Relaxed structures from a DFT study of Zn on Ga's site at the prismatic stacking fault on (11-20) in GaN (P63mc)

They can include metastable forms and reference structures, such as a clean host or a free molecule. Learned potentials proposed many of the starting structures, and made any amorphous part.

A guest at one site (Ga119N120Zn, charge -1), relaxed in r2SCAN:
240
Lattice="10.3685 0 0 0 11.0286 0 -2.5921 0 24.0629" pbc="T T T"
Zn -0.004 0.92 0.731
N 3.236 0.92 0.732
Ga 5.188 0.919 0.732
N 8.343 0.92 0.731
N 0.638 4.596 0.731
Ga 2.589 4.596 0.732
N 5.827 4.597 0.731
Ga 7.783 4.592 0.731
Ga 0.004 6.432 0.732
N 3.231 6.437 0.732
Ga 5.184 6.432 0.732
N 8.417 6.434 0.731
N 0.664 10.043 0.731
Ga 2.578 10.111 0.732
N 5.815 10.101 0.731
Ga 7.779 10.126 0.731
Ga 2.577 1.84 2.322
N 5.814 1.843 2.332
Ga 7.778 1.833 2.309
Ga 0.007 3.662 2.325
N 3.236 3.685 2.324
Ga 5.183 3.676 2.322
N 8.415 3.679 2.327
N 0.637 7.341 2.334
N 5.825 7.35 2.325
Ga 2.587 7.357 2.322
Ga 7.78 7.357 2.321
Ga 0.007 9.195 2.307
N 3.236 9.189 2.331
Ga 5.183 9.19 2.321
N 8.415 9.189 2.325
N 0.663 1.873 2.385
Ga 0.006 0.928 3.901
N 3.235 0.918 3.923
Ga 5.182 0.919 3.912
N 8.414 0.922 3.92
N 0.636 4.605 3.928
Ga 2.586 4.596 3.909
N 5.823 4.596 3.919
Ga 7.778 4.595 3.909
Ga -0.002 6.433 3.916
N 3.23 6.436 3.919
Ga 5.183 6.432 3.911
N 8.412 6.436 3.919
N 0.637 10.108 3.92
Ga 2.588 10.114 3.909
N 5.826 10.108 3.918
Ga 7.781 10.115 3.907
N 0.635 1.833 5.529
Ga 2.585 1.839 5.501
N 5.822 1.836 5.514
Ga 7.777 1.84 5.501
Ga 0.001 3.67 5.503
N 3.228 3.679 5.51
Ga 5.181 3.672 5.502
N 8.413 3.68 5.512
N 0.635 7.354 5.516
Ga 2.588 7.357 5.503
N 5.82 7.351 5.511
Ga 7.774 7.358 5.503
Ga -0.002 9.193 5.501
N 3.228 9.194 5.512
Ga 5.182 9.19 5.501
N 8.412 9.195 5.512
Ga -0.008 0.908 7.096
N 3.227 0.928 7.104
Ga 5.177 0.909 7.09
N 8.409 0.927 7.104
N 0.634 4.588 7.105
Ga 2.584 4.606 7.089
N 5.818 4.588 7.101
Ga 7.77 4.606 7.089
Ga -0.007 6.423 7.091
N 3.226 6.441 7.102
Ga 5.177 6.422 7.09
N 8.41 6.442 7.102
N 0.634 10.102 7.105
Ga 2.585 10.122 7.09
N 5.818 10.102 7.102
Ga 7.77 10.122 7.09
N 0.643 1.834 8.69
N 5.827 1.834 8.684
Ga 2.587 1.856 8.693
Ga 7.772 1.856 8.693
Ga -0.004 3.658 8.694
N 3.235 3.681 8.683
Ga 5.18 3.658 8.692
N 8.42 3.681 8.683
N 0.643 7.348 8.685
N 5.827 7.348 8.683
Ga 2.588 7.371 8.693
Ga 7.772 7.371 8.693
Ga -0.004 9.172 8.694
N 3.235 9.195 8.684
Ga 5.18 9.173 8.692
N 8.419 9.195 8.683
Ga 0.001 0.933 10.246
Ga 5.185 0.933 10.243
N 5.835 4.539 10.25
Ga 2.593 4.581 10.242
Ga 7.778 4.581 10.242
Ga 0.001 6.447 10.244
Ga 5.185 6.448 10.242
N 3.243 6.49 10.25
N 8.427 6.49 10.25
Ga 2.593 10.095 10.243
N 5.835 10.053 10.25
Ga 7.778 10.095 10.242
N 3.243 0.976 10.251
N 8.427 0.976 10.25
N 0.651 4.539 10.251
N 0.651 10.052 10.251
Ga 2.593 0.933 12.098
Ga 7.777 0.933 12.096
N 0.651 0.974 12.096
N 5.834 0.975 12.094
N 3.243 4.539 12.094
N 8.427 4.539 12.093
Ga 0.001 4.581 12.098
Ga 5.185 4.581 12.097
Ga 2.593 6.447 12.097
Ga 7.777 6.447 12.097
N 0.651 6.49 12.095
N 5.835 6.49 12.094
Ga 0.001 10.094 12.098
N 3.243 10.052 12.094
Ga 5.185 10.095 12.097
N 8.427 10.052 12.094
Ga -0.006 1.856 13.648
Ga 5.178 1.856 13.647
Ga 2.586 3.658 13.647
Ga 7.771 3.658 13.646
Ga -0.006 7.37 13.648
Ga 5.179 7.37 13.647
Ga 2.586 9.172 13.648
Ga 7.771 9.172 13.647
N 3.234 1.833 13.66
N 8.418 1.833 13.658
N 0.642 3.681 13.661
N 5.826 3.681 13.66
N 3.234 7.347 13.661
N 8.418 7.347 13.66
N 0.642 9.195 13.661
N 5.826 9.195 13.66
N 0.632 0.927 15.242
Ga 2.582 0.907 15.25
N 5.815 0.927 15.241
Ga 7.767 0.907 15.247
N 3.224 4.587 15.242
Ga 5.175 4.606 15.25
N 8.408 4.587 15.24
N 0.632 6.441 15.243
N 5.816 6.441 15.242
Ga 7.767 6.421 15.249
N 3.224 10.101 15.242
Ga 5.175 10.121 15.25
N 8.408 10.101 15.241
Ga -0.01 4.606 15.251
Ga 2.583 6.422 15.25
Ga -0.01 10.121 15.25
Ga -0.006 1.84 16.838
N 3.225 1.835 16.831
Ga 5.178 1.841 16.838
N 8.409 1.835 16.825
N 0.633 3.679 16.832
Ga 2.586 3.673 16.839
N 5.817 3.679 16.832
Ga 7.771 3.673 16.837
N 3.225 7.349 16.832
N 8.409 7.349 16.83
Ga -0.006 7.355 16.839
Ga 5.179 7.355 16.838
N 0.633 9.193 16.832
Ga 2.586 9.188 16.839
N 5.817 9.193 16.832
Ga 7.771 9.187 16.837
N 0.635 0.92 18.423
Ga 2.588 0.919 18.431
N 5.817 0.92 18.422
Ga 7.771 0.918 18.425
N -1.958 4.595 18.421
Ga -0.005 4.595 18.433
N 3.226 4.594 18.425
Ga 5.18 4.596 18.432
N 0.634 6.434 18.425
Ga 2.587 6.432 18.432
N 5.818 6.435 18.425
Ga 7.772 6.433 18.431
N -1.958 10.108 18.421
Ga -0.005 10.111 18.431
N 3.226 10.108 18.425
Ga 5.18 10.111 18.432
N -1.957 1.836 19.998
Ga -0.007 1.836 20.026
N 3.23 1.838 20.013
Ga 5.185 1.837 20.026
N 0.636 3.676 20.017
Ga 2.589 3.674 20.024
N 5.821 3.677 20.015
Ga 7.777 3.672 20.023
N -1.957 7.356 20.011
Ga -0.004 7.354 20.024
N 3.228 7.353 20.016
Ga 5.181 7.355 20.023
N 0.636 9.191 20.015
Ga 2.589 9.192 20.025
N 5.82 9.192 20.015
Ga 7.774 9.195 20.025
N 0.643 0.916 21.604
Ga 2.59 0.92 21.614
N 5.822 0.921 21.606
Ga 7.782 0.929 21.624
N -1.956 4.606 21.598
Ga -0.006 4.595 21.617
N 3.231 4.597 21.607
Ga 5.186 4.594 21.616
N 0.638 6.434 21.607
Ga 2.59 6.433 21.614
N 5.819 6.435 21.606
Ga 7.774 6.434 21.61
N -1.955 10.109 21.606
Ga -0.004 10.112 21.616
N 3.234 10.109 21.608
Ga 5.189 10.113 21.619
N -1.929 1.873 23.141
Ga -0.015 1.84 23.205
N 3.222 1.843 23.194
Ga 5.186 1.832 23.217
N 0.644 3.684 23.202
Ga 2.591 3.676 23.204
N 5.823 3.679 23.199
Ga 7.784 3.662 23.201
N -1.955 7.342 23.192
Ga -0.005 7.357 23.204
N 3.232 7.35 23.201
Ga 5.187 7.356 23.205
N 0.644 9.189 23.196
Ga 2.591 9.19 23.205
N 5.823 9.189 23.201
Ga 7.783 9.195 23.219

A guest at one site (Ga119N120Zn, charge -1), relaxed in r2SCAN:
240
Lattice="10.3685 0 0 0 11.0286 0 -2.5921 0 24.0629" pbc="T T T"
Ga -0.001 0.919 0.729
N 3.232 0.917 0.733
Ga 5.192 0.924 0.716
N 8.421 0.918 0.739
N 0.631 4.6 0.741
Ga 2.595 4.59 0.717
Ga 7.762 4.597 0.73
Ga 0 6.433 0.73
N 3.232 6.436 0.735
Ga 5.192 6.419 0.734
N 8.421 6.441 0.733
N 0.641 10.107 0.734
Ga 2.596 10.114 0.729
N 5.822 10.099 0.742
Ga 7.772 10.114 0.731
N 5.848 4.63 0.793
N 0.642 1.838 2.326
Ga 2.598 1.842 2.315
N 5.822 1.837 2.329
Ga 7.773 1.841 2.318
Ga -0.001 3.677 2.32
N 3.231 3.678 2.328
Ga 5.191 3.686 2.31
N 8.421 3.674 2.332
N 0.64 7.354 2.328
Ga 2.594 7.351 2.318
N 5.821 7.363 2.337
Ga 7.771 7.353 2.317
Ga -0.001 9.19 2.32
N 3.228 9.192 2.328
Ga 5.183 9.191 2.325
N 8.416 9.192 2.328
Ga -0.002 0.92 3.909
N 3.228 0.921 3.919
Ga 5.183 0.923 3.909
N 8.413 0.921 3.92
N 0.638 4.595 3.921
Ga 2.593 4.595 3.909
N 5.819 4.592 3.936
Ga 7.77 4.594 3.909
Ga -0.003 6.431 3.91
N 3.23 6.435 3.919
Ga 5.185 6.429 3.911
N 8.412 6.434 3.917
N 0.636 10.11 3.918
Ga 2.59 10.113 3.911
N 5.82 10.113 3.923
Ga 7.773 10.112 3.911
N 0.635 1.835 5.511
Ga 2.589 1.842 5.503
N 5.819 1.835 5.515
Ga 7.772 1.842 5.504
Ga -0.004 3.674 5.504
N 3.226 3.679 5.514
Ga 5.18 3.674 5.51
N 8.412 3.679 5.513
N 0.634 7.35 5.511
Ga 2.589 7.355 5.502
N 5.818 7.35 5.514
Ga 7.772 7.354 5.502
Ga -0.004 9.188 5.503
N 3.226 9.194 5.511
Ga 5.181 9.188 5.505
N 8.411 9.193 5.511
Ga -0.009 0.908 7.091
N 3.225 0.927 7.102
Ga 5.176 0.907 7.092
N 8.409 0.927 7.102
N 0.633 4.588 7.102
Ga 2.584 4.607 7.092
N 5.817 4.587 7.108
Ga 7.768 4.606 7.092
Ga -0.008 6.422 7.091
N 3.225 6.442 7.102
Ga 5.176 6.422 7.093
N 8.409 6.442 7.101
N 0.633 10.102 7.101
Ga 2.584 10.121 7.091
N 5.817 10.101 7.104
Ga 7.768 10.121 7.091
N 0.642 1.833 8.683
N 5.827 1.833 8.685
Ga 2.587 1.856 8.694
Ga 7.771 1.856 8.695
Ga -0.005 3.658 8.694
N 3.234 3.681 8.683
Ga 5.179 3.658 8.697
N 8.419 3.681 8.684
N 0.642 7.348 8.683
N 5.827 7.348 8.685
Ga 2.587 7.371 8.694
Ga 7.771 7.37 8.694
Ga -0.005 9.172 8.694
N 3.235 9.195 8.683
Ga 5.179 9.172 8.695
N 8.419 9.195 8.683
Ga 0.001 0.933 10.244
Ga 5.185 0.933 10.245
N 3.243 0.975 10.249
N 8.427 0.975 10.25
N 0.65 4.539 10.249
Ga 2.593 4.581 10.244
Ga 7.777 4.581 10.245
Ga 0.001 6.448 10.244
Ga 5.185 6.447 10.245
N 3.243 6.49 10.249
N 8.427 6.49 10.25
N 0.65 10.053 10.249
Ga 2.593 10.095 10.244
Ga 7.777 10.095 10.244
N 5.835 4.538 10.252
N 5.835 10.052 10.25
Ga 2.593 0.933 12.098
Ga 7.777 0.933 12.099
N 0.65 0.975 12.093
N 5.835 0.975 12.094
N 3.243 4.538 12.091
N 8.427 4.539 12.094
Ga 0.001 4.581 12.098
Ga 5.185 4.581 12.1
Ga 2.593 6.447 12.098
Ga 7.777 6.448 12.099
N 0.65 6.49 12.093
N 5.835 6.49 12.094
Ga 0.001 10.095 12.099
N 3.243 10.052 12.093
Ga 5.185 10.095 12.099
N 8.427 10.053 12.094
Ga -0.005 1.856 13.649
Ga 5.179 1.856 13.649
Ga 2.587 3.658 13.646
Ga 7.771 3.658 13.649
Ga -0.005 7.37 13.649
Ga 5.179 7.37 13.65
Ga 2.587 9.172 13.648
Ga 7.771 9.172 13.649
N 3.234 1.833 13.659
N 8.419 1.833 13.66
N 0.642 3.681 13.659
N 5.827 3.681 13.66
N 3.235 7.348 13.659
N 8.419 7.348 13.66
N 0.642 9.195 13.66
N 5.827 9.195 13.661
N 0.632 0.927 15.241
N 5.817 0.927 15.241
N 3.225 4.587 15.235
N 8.409 4.587 15.241
N 0.633 6.442 15.241
N 5.817 6.441 15.242
N 3.225 10.101 15.24
N 8.409 10.101 15.242
Ga 2.584 0.907 15.251
Ga 7.768 0.908 15.252
Ga -0.009 4.607 15.251
Ga 5.175 4.606 15.252
Ga 2.584 6.422 15.25
Ga 7.768 6.422 15.252
Ga -0.008 10.121 15.252
Ga 5.176 10.121 15.252
Ga -0.004 1.842 16.84
N 3.227 1.835 16.828
Ga 5.18 1.842 16.839
N 8.411 1.835 16.832
N 0.634 3.679 16.829
Ga 2.588 3.674 16.834
N 5.82 3.679 16.83
Ga 7.772 3.674 16.84
N 8.411 7.35 16.832
Ga -0.003 7.355 16.84
N 3.226 7.35 16.829
Ga 5.18 7.354 16.841
N 0.634 9.194 16.832
Ga 2.589 9.188 16.839
N 5.819 9.193 16.832
Ga 7.772 9.188 16.84
N 0.636 0.921 18.424
Ga 2.591 0.923 18.434
N 5.821 0.921 18.424
Ga 7.774 0.92 18.434
N -1.954 4.595 18.422
Ga 0.001 4.595 18.434
N 3.227 4.592 18.407
Ga 5.178 4.594 18.434
N 0.637 6.435 18.424
Ga 2.593 6.429 18.432
N 5.82 6.434 18.426
Ga 7.773 6.431 18.433
N -1.956 10.11 18.425
Ga -0.002 10.113 18.432
N 3.228 10.113 18.42
Ga 5.181 10.112 18.432
N -1.95 1.838 20.017
Ga 0.006 1.842 20.028
N 3.23 1.837 20.015
Ga 5.181 1.841 20.025
N 0.639 3.678 20.015
Ga 2.599 3.686 20.033
N 5.828 3.674 20.012
Ga 7.775 3.677 20.023
N -1.952 7.354 20.015
Ga 0.002 7.351 20.025
N 3.229 7.363 20.006
Ga 5.179 7.353 20.026
N 0.636 9.192 20.015
Ga 2.591 9.191 20.018
N 5.823 9.192 20.016
Ga 7.775 9.19 20.023
N 3.256 4.63 21.55
N 0.64 0.917 21.61
Ga 2.6 0.924 21.627
N 5.829 0.918 21.604
Ga 7.776 0.919 21.614
N -1.961 4.6 21.603
Ga 0.003 4.59 21.626
Ga 5.17 4.597 21.613
N 0.64 6.436 21.608
Ga 2.6 6.419 21.609
N 5.829 6.441 21.611
Ga 7.776 6.433 21.613
N -1.951 10.107 21.61
Ga 0.004 10.114 21.614
N 3.23 10.099 21.601
Ga 5.18 10.114 21.612
N -1.961 1.83 23.203
N 3.257 1.771 23.203
Ga 5.171 1.84 23.203
Ga 0.003 1.854 23.203
N 0.567 3.677 23.203
Zn 2.589 3.677 23.203
N 5.829 3.678 23.203
Ga 7.781 3.676 23.203
Ga 0.008 7.35 23.203
N -1.948 7.354 23.203
N 3.231 7.354 23.203
Ga 5.182 7.353 23.203
N 0.641 9.191 23.203
Ga 2.597 9.189 23.203
N 5.824 9.194 23.203
Ga 7.777 9.189 23.203
